Relaxed structures: I4/mmm Mn3Ga(001) on Fd-3m LaMg2(100)

5 cells of Mn3Ga(001) on 2 of LaMg2(100), with [2-10] along [001]; the film is strained by +3.0% and +3.0% in the plane and −3.3% along its normal. The learned potential PET-MAD placed the film on the substrate, for up to three pairs of terminations. DFT then relaxed up to 6 Å on each side of the interface, with the rest of the substrate held and the rest of the film rigid, and the same atoms of each slab alone.

The interface (20 Ga, 12 La, 24 Mg and 60 Mn atoms), relaxed in r2SCAN+rVV10:
116
Lattice="6.1934 6.1934 0 -6.1934 6.1934 0 0 0 40.32" pbc="T T F"
Mg -4.662 6.196 7.396
Mg -1.537 6.193 7.397
Mg 1.531 6.196 7.396
Mg 4.656 6.193 7.397
La -0.009 3.093 8.44
La -0.009 9.287 8.44
Mg -3.101 4.625 9.446
Mg 3.092 4.625 9.446
Mg -3.097 7.764 9.448
Mg 3.096 7.764 9.448
La -0.006 6.197 10.416
La 6.188 6.197 10.416
Mg -1.548 3.099 11.616
Mg 1.549 3.096 11.62
Mg -1.548 9.293 11.616
Mg 1.549 9.29 11.62
La -3.097 6.193 12.68
La 3.097 6.193 12.68
Mg 0 1.548 13.774
Mg 0 4.645 13.774
Mg 0 7.742 13.774
Mg 0 10.838 13.774
La -3.089 3.103 14.886
La 3.092 3.094 14.885
Mg -4.574 6.177 15.817
Mg -1.614 6.21 15.819
Mg 1.624 6.181 15.807
Mg 4.575 6.205 15.809
La 0.004 9.279 17.4
La 0.004 3.085 17.559
Mg -3.2 4.606 18.201
Mg 2.994 4.608 18.176
Mg -2.981 7.767 18.208
Mg 3.21 7.764 18.183
La 0.042 6.217 18.547
La -0.029 12.336 18.548
Mn 1.763 8.713 20.448
Mn -1.768 9.846 20.447
Mn 1.772 2.5 20.486
Mn -1.776 3.673 20.486
Mn -3.1 6.183 20.609
Mn 3.094 6.182 20.599
Mn -0.646 1.256 20.803
Mn 0.64 4.916 20.805
Mn -0.662 7.433 20.804
Mn 0.654 11.126 20.808
Mn 2.512 4.312 22.413
Mn 3.676 8.052 22.413
Mn -0.003 9.279 22.449
Ga -0.003 3.086 22.512
Ga -3.678 4.298 22.468
Mn -1.264 5.545 22.457
Ga 4.936 5.545 22.474
Mn -4.936 6.82 22.457
Ga 1.252 6.82 22.474
Ga -2.521 8.067 22.468
Mn -0.634 1.227 24.188
Mn 1.863 2.473 24.206
Mn -1.868 3.699 24.207
Mn 0.628 4.945 24.188
Mn -3.1 6.182 24.197
Mn 3.094 6.183 24.19
Mn -0.627 7.419 24.186
Mn 1.848 8.661 24.201
Mn -1.854 9.898 24.201
Mn 0.622 11.139 24.186
Mn -0.003 3.086 25.939
Mn -3.719 4.324 25.939
Ga 2.475 4.324 25.939
Ga -1.242 5.563 25.939
Mn 4.952 5.563 25.939
Ga -4.958 6.802 25.939
Mn 1.236 6.802 25.939
Mn -2.48 8.04 25.939
Ga 3.713 8.04 25.939
Ga -0.003 9.279 25.939
Mn -0.622 1.228 27.699
Mn 1.855 2.466 27.699
Mn -1.861 3.705 27.699
Mn 0.616 4.944 27.699
Mn -3.1 6.182 27.699
Mn 3.094 6.182 27.699
Mn -0.622 7.421 27.699
Mn 1.855 8.66 27.699
Mn -1.861 9.899 27.699
Mn 0.616 11.137 27.699
Ga -0.003 3.086 29.458
Ga -3.719 4.324 29.458
Mn 2.475 4.324 29.458
Mn -1.242 5.563 29.458
Ga 4.952 5.563 29.458
Mn -4.958 6.802 29.458
Ga 1.236 6.802 29.458
Ga -2.48 8.04 29.458
Mn 3.713 8.04 29.458
Mn -0.003 9.279 29.458
Mn -0.622 1.228 31.218
Mn 1.855 2.466 31.218
Mn -1.861 3.705 31.218
Mn 0.616 4.944 31.218
Mn -3.1 6.182 31.218
Mn 3.094 6.182 31.218
Mn -0.622 7.421 31.218
Mn 1.855 8.66 31.218
Mn -1.861 9.899 31.218
Mn 0.616 11.137 31.218
Mn -0.003 3.086 32.977
Mn -3.719 4.324 32.977
Ga 2.475 4.324 32.977
Ga -1.242 5.563 32.977
Mn 4.952 5.563 32.977
Ga -4.958 6.802 32.977
Mn 1.236 6.802 32.977
Mn -2.48 8.04 32.977
Ga 3.713 8.04 32.977
Ga -0.003 9.279 32.977

The strained slab of I4/mmm Mn3Ga(001) alone (20 Ga and 60 Mn atoms), relaxed in r2SCAN+rVV10:
80
Lattice="6.1934 6.1934 0 -6.1934 6.1934 0 0 0 25.6" pbc="T T F"
Mn -0.622 1.226 6.592
Mn 1.856 2.465 6.592
Mn -1.86 3.704 6.592
Mn 0.617 4.942 6.592
Mn -3.099 6.181 6.592
Mn 3.095 6.181 6.592
Mn -0.622 7.42 6.592
Mn 1.856 8.658 6.592
Mn -1.86 9.897 6.592
Mn 0.617 11.136 6.592
Mn 2.475 4.323 8.378
Mn -1.241 5.562 8.378
Mn -4.957 6.8 8.378
Mn 3.714 8.039 8.378
Mn -0.002 9.278 8.378
Ga -0.002 3.084 8.467
Ga -3.718 4.323 8.467
Ga 4.952 5.562 8.467
Ga 1.236 6.8 8.467
Ga -2.48 8.039 8.467
Mn -0.622 1.226 10.167
Mn 1.856 2.465 10.167
Mn -1.861 3.704 10.167
Mn 0.617 4.942 10.167
Mn -3.099 6.181 10.167
Mn 3.094 6.181 10.167
Mn -0.622 7.42 10.167
Mn 1.856 8.658 10.167
Mn -1.86 9.897 10.167
Mn 0.617 11.136 10.167
Mn -0.002 3.084 11.92
Mn -3.719 4.323 11.92
Ga 2.475 4.323 11.92
Ga -1.241 5.562 11.92
Mn 4.952 5.562 11.92
Ga -4.957 6.8 11.92
Mn 1.236 6.8 11.92
Mn -2.48 8.039 11.92
Ga 3.714 8.039 11.92
Ga -0.003 9.278 11.92
Mn -0.622 1.226 13.68
Mn 1.856 2.465 13.68
Mn -1.861 3.704 13.68
Mn 0.617 4.942 13.68
Mn -3.099 6.181 13.68
Mn 3.094 6.181 13.68
Mn -0.622 7.42 13.68
Mn 1.856 8.658 13.68
Mn -1.861 9.897 13.68
Mn 0.617 11.136 13.68
Ga -0.002 3.084 15.439
Ga -3.719 4.323 15.439
Mn 2.475 4.323 15.439
Mn -1.241 5.562 15.439
Ga 4.952 5.562 15.439
Mn -4.957 6.8 15.439
Ga 1.236 6.8 15.439
Ga -2.48 8.039 15.439
Mn 3.714 8.039 15.439
Mn -0.003 9.278 15.439
Mn -0.622 1.226 17.199
Mn 1.856 2.465 17.199
Mn -1.861 3.704 17.199
Mn 0.617 4.942 17.199
Mn -3.099 6.181 17.199
Mn 3.094 6.181 17.199
Mn -0.622 7.42 17.199
Mn 1.856 8.658 17.199
Mn -1.861 9.897 17.199
Mn 0.617 11.136 17.199
Mn -0.002 3.084 18.958
Mn -3.719 4.323 18.958
Ga 2.475 4.323 18.958
Ga -1.241 5.562 18.958
Mn 4.952 5.562 18.958
Ga -4.957 6.8 18.958
Mn 1.236 6.8 18.958
Mn -2.48 8.039 18.958
Ga 3.714 8.039 18.958
Ga -0.003 9.278 18.958

The interface (20 Ga, 12 La, 24 Mg and 60 Mn atoms), relaxed in r2SCAN+rVV10:
116
Lattice="6.1934 6.1934 0 -6.1934 6.1934 0 0 0 40.32" pbc="T T F"
Mg -1.229 6.186 7.195
Mg 4.965 6.186 7.195
La 0.02 3.088 8.208
La 0.02 9.282 8.208
Mg -3.083 4.647 9.117
Mg 3.111 4.647 9.117
Mg -3.083 7.735 9.117
Mg 3.111 7.735 9.117
La -0.031 6.196 10.179
La 6.163 6.196 10.179
Mg -1.548 3.097 11.319
Mg 1.558 3.096 11.312
Mg -1.548 9.291 11.319
Mg 1.559 9.29 11.312
La -3.102 6.192 12.433
La 3.091 6.192 12.433
Mg 0 1.548 13.467
Mg 0 4.645 13.467
Mg 0 7.742 13.467
Mg 0 10.838 13.467
La 2.959 3.048 14.72
La 2.975 9.266 14.699
Mg -1.686 6.191 15.714
Mg 4.521 6.19 15.717
Mg 1.49 6.08 15.919
Mg -4.702 6.091 15.965
La -0.597 3.084 16.323
La -0.554 9.239 16.276
La 3.321 8.312 18.391
La -2.629 8.368 18.408
Mg -2.427 5.241 18.64
Mg 0.202 6.833 18.642
Mg 0.276 0.821 18.656
Mg 3.949 5.254 18.661
Mg 1.094 4.104 18.836
Mg 0.936 10.372 18.837
Mn 1.939 6.025 20.832
Mn -0.678 4.834 20.909
Mn -4.292 6.034 20.868
Mn 0.592 8.49 20.912
Mn 0.649 2.323 21.001
Mn -3.127 3.52 21.018
Mn 4.368 7.317 21.026
Mn -0.674 11.049 21.009
Mn 3.093 3.508 21.056
Mn -1.877 7.262 21.06
Ga 0.026 0.465 22.84
Mn -1.23 2.954 22.813
Ga 1.223 4.202 22.822
Ga -2.483 5.401 22.843
Mn 3.708 5.426 22.793
Mn 0.022 6.638 22.752
Mn -3.724 7.874 22.834
Ga 2.464 7.875 22.821
Ga -1.222 9.129 22.836
Mn 1.227 10.373 22.759
Mn -3.103 3.549 24.547
Mn 3.101 3.56 24.545
Mn -1.838 7.264 24.548
Mn 4.335 7.272 24.549
Mn 0.626 8.504 24.546
Mn 0.621 2.324 24.563
Mn -0.609 4.802 24.561
Mn -4.336 6.018 24.563
Mn 1.863 6.034 24.557
Mn -0.618 10.984 24.557
Mn 0.007 0.452 26.299
Ga -1.232 2.929 26.299
Mn 1.246 4.168 26.299
Mn -2.47 5.407 26.299
Ga 3.723 5.407 26.299
Ga 0.007 6.646 26.299
Ga -3.709 7.884 26.299
Mn 2.485 7.884 26.299
Mn -1.232 9.123 26.299
Ga 1.246 10.362 26.299
Mn 0.626 2.31 28.059
Mn -3.09 3.549 28.059
Mn 3.104 3.549 28.059
Mn -0.612 4.787 28.059
Mn -4.328 6.026 28.059
Mn 1.865 6.026 28.059
Mn -1.851 7.265 28.059
Mn 4.343 7.265 28.059
Mn 0.627 8.504 28.059
Mn -0.612 10.981 28.059
Ga 0.007 0.452 29.818
Mn -1.232 2.929 29.818
Ga 1.246 4.168 29.818
Ga -2.47 5.407 29.818
Mn 3.723 5.407 29.818
Mn 0.007 6.646 29.818
Mn -3.709 7.884 29.818
Ga 2.485 7.884 29.818
Ga -1.232 9.123 29.818
Mn 1.246 10.362 29.818
Mn 0.626 2.31 31.578
Mn -3.09 3.549 31.578
Mn 3.104 3.549 31.578
Mn -0.612 4.787 31.578
Mn -4.328 6.026 31.578
Mn 1.865 6.026 31.578
Mn -1.851 7.265 31.578
Mn 4.343 7.265 31.578
Mn 0.627 8.504 31.578
Mn -0.612 10.981 31.578
Mn 0.007 0.452 33.337
Ga -1.232 2.929 33.337
Mn 1.246 4.168 33.337
Mn -2.47 5.407 33.337
Ga 3.723 5.407 33.337
Ga 0.007 6.646 33.337
Ga -3.709 7.884 33.337
Mn 2.485 7.884 33.337
Mn -1.232 9.123 33.337
Ga 1.246 10.362 33.337

The interface (20 Ga, 12 La, 24 Mg and 60 Mn atoms), relaxed in r2SCAN+rVV10:
116
Lattice="6.1934 6.1934 0 -6.1934 6.1934 0 0 0 40.32" pbc="T T F"
La -3.092 3.091 7.219
La -3.092 9.284 7.219
Mg -4.665 6.189 7.988
Mg -1.536 6.191 7.983
Mg 1.529 6.189 7.988
Mg 4.658 6.191 7.983
La 0 3.091 9.034
La 0 9.284 9.034
Mg -3.095 4.644 10.181
Mg 3.099 4.644 10.181
Mg -3.092 7.74 10.184
Mg 3.101 7.74 10.184
La -0.003 0.003 11.262
La -0.003 6.196 11.262
Mg -1.548 3.097 12.332
Mg 1.548 3.097 12.332
Mg -1.548 9.29 12.332
Mg 1.548 9.29 12.332
La -3.097 6.193 13.427
La 3.097 6.193 13.427
Mg 0.013 1.573 14.53
Mg -0.002 4.652 14.53
Mg 0.007 7.77 14.528
Mg -0.006 10.85 14.531
La -3.094 3.133 15.491
La 3.101 3.134 15.478
Mg -4.663 6.171 16.631
Mg 1.524 6.165 16.634
Mg -1.522 6.287 16.621
Mg 4.665 6.279 16.619
La -0.025 3.108 17.998
La 0.034 9.33 17.999
Mg -2.871 4.707 18.627
Mg 3.311 4.688 18.631
Mg -3.29 7.78 18.636
Mg 2.896 7.761 18.633
Mn -4.365 5.686 20.735
Mn 1.848 5.682 20.737
Mn -1.776 6.823 20.729
Mn 4.437 6.82 20.73
Mn 0.685 1.977 20.792
Mn -0.588 4.354 20.786
Mn 0.66 8.149 20.796
Mn -0.613 10.527 20.786
Mn 3.136 3.15 20.872
Mn -3.058 3.15 20.858
Mn 0.036 0.059 22.569
Ga -1.196 2.519 22.625
Mn 1.276 3.788 22.606
Mn -2.448 5.021 22.575
Ga 3.743 5.026 22.629
Ga 0.035 6.251 22.616
Ga -3.669 7.477 22.632
Mn 2.522 7.482 22.577
Mn -1.202 8.716 22.609
Ga 1.271 9.986 22.624
Mn 0.653 1.912 24.34
Mn -3.06 3.156 24.339
Mn 3.133 3.156 24.345
Mn -0.59 4.395 24.338
Mn -4.301 5.632 24.349
Mn 1.893 5.638 24.349
Mn -1.819 6.866 24.349
Mn 4.375 6.872 24.349
Mn 0.664 8.109 24.338
Mn -0.579 10.592 24.34
Ga 0.037 0.059 26.091
Mn -1.201 2.536 26.091
Ga 1.276 3.775 26.091
Ga -2.44 5.013 26.091
Mn 3.753 5.013 26.091
Mn 0.037 6.252 26.091
Mn -3.679 7.491 26.091
Ga 2.515 7.491 26.091
Ga -1.202 8.729 26.091
Mn 1.276 9.968 26.091
Mn 0.657 1.917 27.85
Mn -3.06 3.155 27.85
Mn 3.134 3.155 27.85
Mn -0.582 4.394 27.85
Mn -4.298 5.633 27.85
Mn 1.895 5.633 27.85
Mn -1.821 6.871 27.85
Mn 4.373 6.871 27.85
Mn 0.657 8.11 27.85
Mn -0.582 10.587 27.85
Mn 0.037 0.059 29.61
Ga -1.201 2.536 29.61
Mn 1.276 3.775 29.61
Mn -2.44 5.013 29.61
Ga 3.753 5.013 29.61
Ga 0.037 6.252 29.61
Ga -3.679 7.491 29.61
Mn 2.515 7.491 29.61
Mn -1.202 8.729 29.61
Ga 1.276 9.968 29.61
Mn 0.657 1.917 31.369
Mn -3.06 3.155 31.369
Mn 3.134 3.155 31.369
Mn -0.582 4.394 31.369
Mn -4.298 5.633 31.369
Mn 1.895 5.633 31.369
Mn -1.821 6.871 31.369
Mn 4.373 6.871 31.369
Mn 0.657 8.11 31.369
Mn -0.582 10.587 31.369
Ga 0.037 0.059 33.129
Mn -1.201 2.536 33.129
Ga 1.276 3.775 33.129
Ga -2.44 5.013 33.129
Mn 3.753 5.013 33.129
Mn 0.037 6.252 33.129
Mn -3.679 7.491 33.129
Ga 2.515 7.491 33.129
Ga -1.202 8.729 33.129
Mn 1.276 9.968 33.129
